Relaxed structures: I4/mmm Sr2TiO4(001) on P-3m1 CaMg2Sb2(0001)

6 cells of Sr2TiO4(001) on 5 of CaMg2Sb2(0001), with [100] along [1-100]; the film is strained by +3.8% and −0.1% in the plane and −0.9% along its normal. The learned potential PET-MAD placed the film on the substrate, for up to three pairs of terminations. DFT then relaxed up to 6 Å on each side of the interface, with the rest of the substrate held and the rest of the film rigid, and the same atoms of each slab alone.

The interface (15 Ca, 30 Mg, 72 O, 30 Sb, 36 Sr and 18 Ti atoms), relaxed in r2SCAN+rVV10:
201
Lattice="0 8.0572 0 -11.6295 -4.0286 0 0 0 53.76" pbc="T T F"
Mg -9.306 -2.681 7.456
Mg -6.981 1.347 7.456
Mg -2.329 1.347 7.456
Mg -4.655 5.376 7.456
Mg -0.003 5.376 7.456
Sb -6.979 -1.34 8.05
Sb -9.305 2.689 8.05
Sb -4.653 2.689 8.05
Sb -0.001 2.689 8.05
Sb -2.327 6.717 8.05
Ca -11.626 -4.027 10.007
Ca -9.3 0.002 10.007
Ca -4.648 0.002 10.007
Ca -6.974 4.031 10.007
Ca -2.322 4.031 10.007
Sb -9.304 -2.686 11.833
Sb -6.978 1.343 11.833
Sb -2.326 1.343 11.833
Sb -4.652 5.371 11.833
Sb 0 5.371 11.833
Mg -6.978 -1.343 12.761
Mg -9.304 2.686 12.761
Mg -4.652 2.686 12.761
Mg 0 2.686 12.761
Mg -2.326 6.714 12.761
Mg -9.304 -2.686 14.739
Mg -6.978 1.343 14.739
Mg -2.326 1.343 14.739
Mg -4.652 5.371 14.739
Mg 0 5.371 14.739
Sb -6.978 -1.343 15.666
Sb -9.304 2.686 15.666
Sb -4.652 2.686 15.666
Sb 0 2.686 15.666
Sb -2.326 6.714 15.666
Ca -9.304 0 17.519
Ca -4.652 0 17.519
Ca 0 0 17.519
Ca -6.978 4.029 17.519
Ca -2.326 4.029 17.519
Sb -9.304 -2.686 19.371
Sb -6.978 1.343 19.371
Sb -2.326 1.343 19.371
Sb -4.652 5.371 19.371
Sb 0 5.371 19.371
Mg -6.978 -1.343 20.299
Mg -9.304 2.686 20.299
Mg -4.652 2.686 20.299
Mg 0 2.686 20.299
Mg -2.326 6.714 20.299
Mg -9.304 -2.686 22.277
Mg -6.978 1.343 22.277
Mg -2.326 1.343 22.277
Mg -4.652 5.371 22.277
Mg 0 5.371 22.277
Sb -11.617 -1.318 23.199
Sb -6.989 -1.347 23.221
Sb -9.289 2.674 23.192
Sb -4.654 2.681 23.206
Sb -2.339 6.718 23.189
Ca -11.597 4.025 24.838
Ca -2.362 4.046 24.992
Ca -4.699 0.019 25.072
Ca -7.005 3.933 25.134
Ca -9.233 0.116 25.179
Sb -9.285 -2.679 26.867
Sb -1.962 1.302 26.929
Sb -4.789 5.336 26.866
Sb -0.269 5.368 26.897
Sb -6.739 1.433 27.115
Mg -7.071 -1.209 27.903
Mg -11.336 -1.149 27.94
Mg -4.037 2.858 27.94
Mg -11.102 3.589 28.047
Mg -2.935 6.967 27.965
O -7.205 -1.121 29.92
O -11.25 -1.045 29.922
O -3.271 -0.957 29.927
Sr -9.097 1.102 29.924
O -3.613 2.991 29.922
O -11.088 3.341 29.971
Sr -5.352 0.907 30.141
O -7.328 3.24 30.142
Sr -1.468 4.947 30.115
Sr -9.123 -3.001 30.191
Sr -1.508 1.043 30.24
Sr -5.4 4.958 30.165
O -9.214 -0.932 31.846
O -7.278 1.037 31.845
O -11.156 1.094 31.784
Ti -3.387 -1.071 31.931
Ti -11.135 -1.032 31.909
Ti -7.277 -1.042 31.949
O -5.321 -0.974 31.899
O -3.413 1.049 31.95
Ti -11.139 2.994 31.922
Ti -7.284 2.971 31.936
O -1.497 3.072 31.873
O -3.409 5.069 31.889
O -1.455 7.088 31.92
O -11.151 -2.919 32.02
O -9.238 3.048 31.987
Ti -3.435 2.973 31.955
O -5.35 3.051 32.025
O -7.283 5.123 32.059
Sr -9.209 -3.069 33.741
Sr -9.217 1.02 33.705
Sr -5.371 1 33.73
Sr -1.469 0.99 33.728
Sr -5.34 5.013 33.737
Sr -1.444 5.03 33.714
O -3.384 -0.999 33.871
O -7.277 -0.88 33.879
O -11.169 -0.842 33.85
O -11.189 3.044 33.883
O -3.378 3.072 33.887
O -7.317 3.035 33.951
O -9.221 -3.003 36.17
O -9.221 1.026 36.17
O -5.344 1.026 36.17
O -1.468 1.026 36.17
O -5.344 5.054 36.17
O -1.468 5.054 36.17
Sr -11.159 -0.989 36.341
Sr -7.283 -0.989 36.341
Sr -3.406 -0.989 36.341
Sr -11.159 3.04 36.341
Sr -7.283 3.04 36.341
Sr -3.406 3.04 36.341
O -11.159 -3.003 38.142
Ti -9.221 -3.003 38.142
O -9.221 -0.989 38.142
O -5.344 -0.989 38.142
O -11.159 1.025 38.142
Ti -9.221 1.025 38.142
O -7.283 1.025 38.142
Ti -5.344 1.025 38.142
O -3.406 1.025 38.142
Ti -1.468 1.025 38.142
O -9.221 3.04 38.142
O -5.344 3.04 38.142
O -1.468 3.04 38.142
O -7.283 5.054 38.142
Ti -5.344 5.054 38.142
O -3.406 5.054 38.142
Ti -1.468 5.054 38.142
O -1.468 7.068 38.142
Sr -11.159 -0.989 39.943
Sr -7.283 -0.989 39.943
Sr -3.406 -0.989 39.943
Sr -11.159 3.039 39.943
Sr -7.283 3.039 39.943
Sr -3.406 3.039 39.943
O -9.221 -3.003 40.114
O -9.221 1.025 40.114
O -5.344 1.025 40.114
O -1.468 1.025 40.114
O -5.344 5.054 40.114
O -1.468 5.054 40.114
O -11.167 -0.988 42.397
O -7.29 -0.988 42.397
O -3.414 -0.988 42.397
O -11.167 3.04 42.397
O -7.29 3.04 42.397
O -3.414 3.04 42.397
Sr -9.218 -3.001 42.564
Sr -9.218 1.028 42.564
Sr -5.341 1.028 42.564
Sr -1.465 1.028 42.564
Sr -5.341 5.056 42.564
Sr -1.465 5.056 42.564
O -11.158 -3.004 44.386
Ti -11.152 -0.981 44.392
O -9.224 -0.989 44.373
Ti -7.275 -0.981 44.392
O -5.348 -0.989 44.373
Ti -3.399 -0.981 44.392
O -11.158 1.024 44.386
O -7.281 1.024 44.386
O -3.405 1.024 44.386
Ti -11.152 3.048 44.392
O -9.224 3.039 44.373
Ti -7.275 3.048 44.392
O -5.348 3.039 44.373
Ti -3.399 3.048 44.392
O -1.471 3.039 44.373
O -7.281 5.053 44.386
O -3.405 5.053 44.386
O -1.471 7.068 44.373
Sr -9.212 -2.998 46.123
Sr -9.212 1.03 46.123
Sr -5.336 1.03 46.123
Sr -1.459 1.03 46.123
Sr -5.336 5.059 46.123
Sr -1.459 5.059 46.123
O -11.17 -0.993 46.308
O -7.293 -0.992 46.308
O -3.417 -0.993 46.308
O -11.17 3.036 46.308
O -7.293 3.036 46.308
O -3.417 3.036 46.308

The strained slab of I4/mmm Sr2TiO4(001) alone (72 O, 36 Sr and 18 Ti atoms), relaxed in r2SCAN+rVV10:
126
Lattice="0 8.0572 0 -11.6295 -4.0286 0 0 0 30.24" pbc="T T F"
O -11.156 -1.077 6.961
O -7.277 -1.068 6.961
O -3.402 -1.076 6.961
O -11.154 2.962 6.961
O -7.279 2.953 6.961
O -3.401 2.961 6.961
Sr -9.22 -2.91 7.141
Sr -9.216 1.121 7.141
Sr -5.344 1.12 7.141
Sr -1.462 1.121 7.141
Sr -5.339 5.149 7.141
Sr -1.468 5.148 7.142
O -11.155 -3.042 8.889
O -9.217 -1.007 8.894
O -5.341 -1.007 8.897
Ti -11.155 -0.918 8.879
Ti -7.279 -0.918 8.879
Ti -3.402 -0.918 8.88
O -11.155 0.987 8.882
O -7.279 0.987 8.888
O -3.402 0.987 8.882
O -9.217 3.021 8.897
O -5.341 3.022 8.894
O -1.464 3.021 8.896
Ti -11.155 3.111 8.88
Ti -7.278 3.111 8.88
Ti -3.402 3.11 8.88
O -7.279 5.016 8.882
O -3.402 5.016 8.888
O -1.464 7.05 8.894
Sr -9.216 -2.959 10.709
Sr -9.217 1.069 10.709
Sr -5.339 1.069 10.71
Sr -1.465 1.07 10.709
Sr -5.341 5.098 10.71
Sr -1.462 5.098 10.71
O -11.155 -1.038 10.867
O -7.279 -1.043 10.868
O -3.402 -1.038 10.867
O -11.155 2.986 10.868
O -7.278 2.991 10.867
O -3.402 2.986 10.868
O -9.216 -3.001 13.147
O -9.216 1.028 13.147
O -5.339 1.028 13.147
O -1.463 1.028 13.147
O -5.339 5.057 13.147
O -1.463 5.057 13.147
Sr -11.154 -0.987 13.318
Sr -7.277 -0.987 13.318
Sr -3.401 -0.987 13.318
Sr -11.154 3.042 13.318
Sr -7.277 3.042 13.318
Sr -3.401 3.042 13.318
O -11.154 -3.001 15.118
Ti -9.215 -3.001 15.119
O -9.216 -0.986 15.119
O -5.339 -0.986 15.119
O -11.154 1.028 15.118
Ti -9.215 1.028 15.119
O -7.277 1.028 15.118
Ti -5.339 1.028 15.119
O -3.401 1.028 15.118
Ti -1.462 1.028 15.119
O -9.216 3.042 15.119
O -5.339 3.042 15.119
O -1.463 3.042 15.119
O -7.277 5.056 15.118
Ti -5.339 5.056 15.119
O -3.401 5.056 15.118
Ti -1.462 5.056 15.119
O -1.463 7.071 15.119
Sr -11.154 -0.987 16.92
Sr -7.277 -0.987 16.92
Sr -3.401 -0.987 16.92
Sr -11.154 3.042 16.92
Sr -7.277 3.042 16.92
Sr -3.401 3.042 16.92
O -9.216 -3.001 17.091
O -9.216 1.028 17.091
O -5.339 1.028 17.091
O -1.463 1.028 17.091
O -5.339 5.056 17.091
O -1.463 5.056 17.091
O -11.162 -0.986 19.373
O -7.285 -0.986 19.373
O -3.409 -0.986 19.373
O -11.162 3.043 19.373
O -7.285 3.043 19.373
O -3.409 3.043 19.373
Sr -9.212 -2.998 19.54
Sr -9.212 1.03 19.54
Sr -5.336 1.03 19.54
Sr -1.459 1.03 19.54
Sr -5.336 5.059 19.54
Sr -1.459 5.059 19.54
O -11.152 -3.002 21.363
Ti -11.146 -0.978 21.369
O -9.219 -0.987 21.35
Ti -7.27 -0.978 21.369
O -5.342 -0.987 21.35
Ti -3.393 -0.978 21.369
O -11.152 1.027 21.363
O -7.276 1.027 21.363
O -3.4 1.027 21.363
O -9.219 3.042 21.35
O -5.342 3.042 21.35
O -1.466 3.042 21.35
Ti -11.146 3.05 21.369
Ti -7.27 3.05 21.369
Ti -3.393 3.05 21.369
O -7.276 5.055 21.363
O -3.4 5.055 21.363
O -1.466 7.071 21.35
Sr -9.207 -2.996 23.1
Sr -9.207 1.033 23.1
Sr -5.33 1.033 23.1
Sr -1.454 1.033 23.1
Sr -5.33 5.061 23.1
Sr -1.454 5.061 23.1
O -11.165 -0.99 23.284
O -7.288 -0.99 23.284
O -3.412 -0.99 23.284
O -11.165 3.039 23.284
O -7.288 3.039 23.284
O -3.412 3.039 23.284
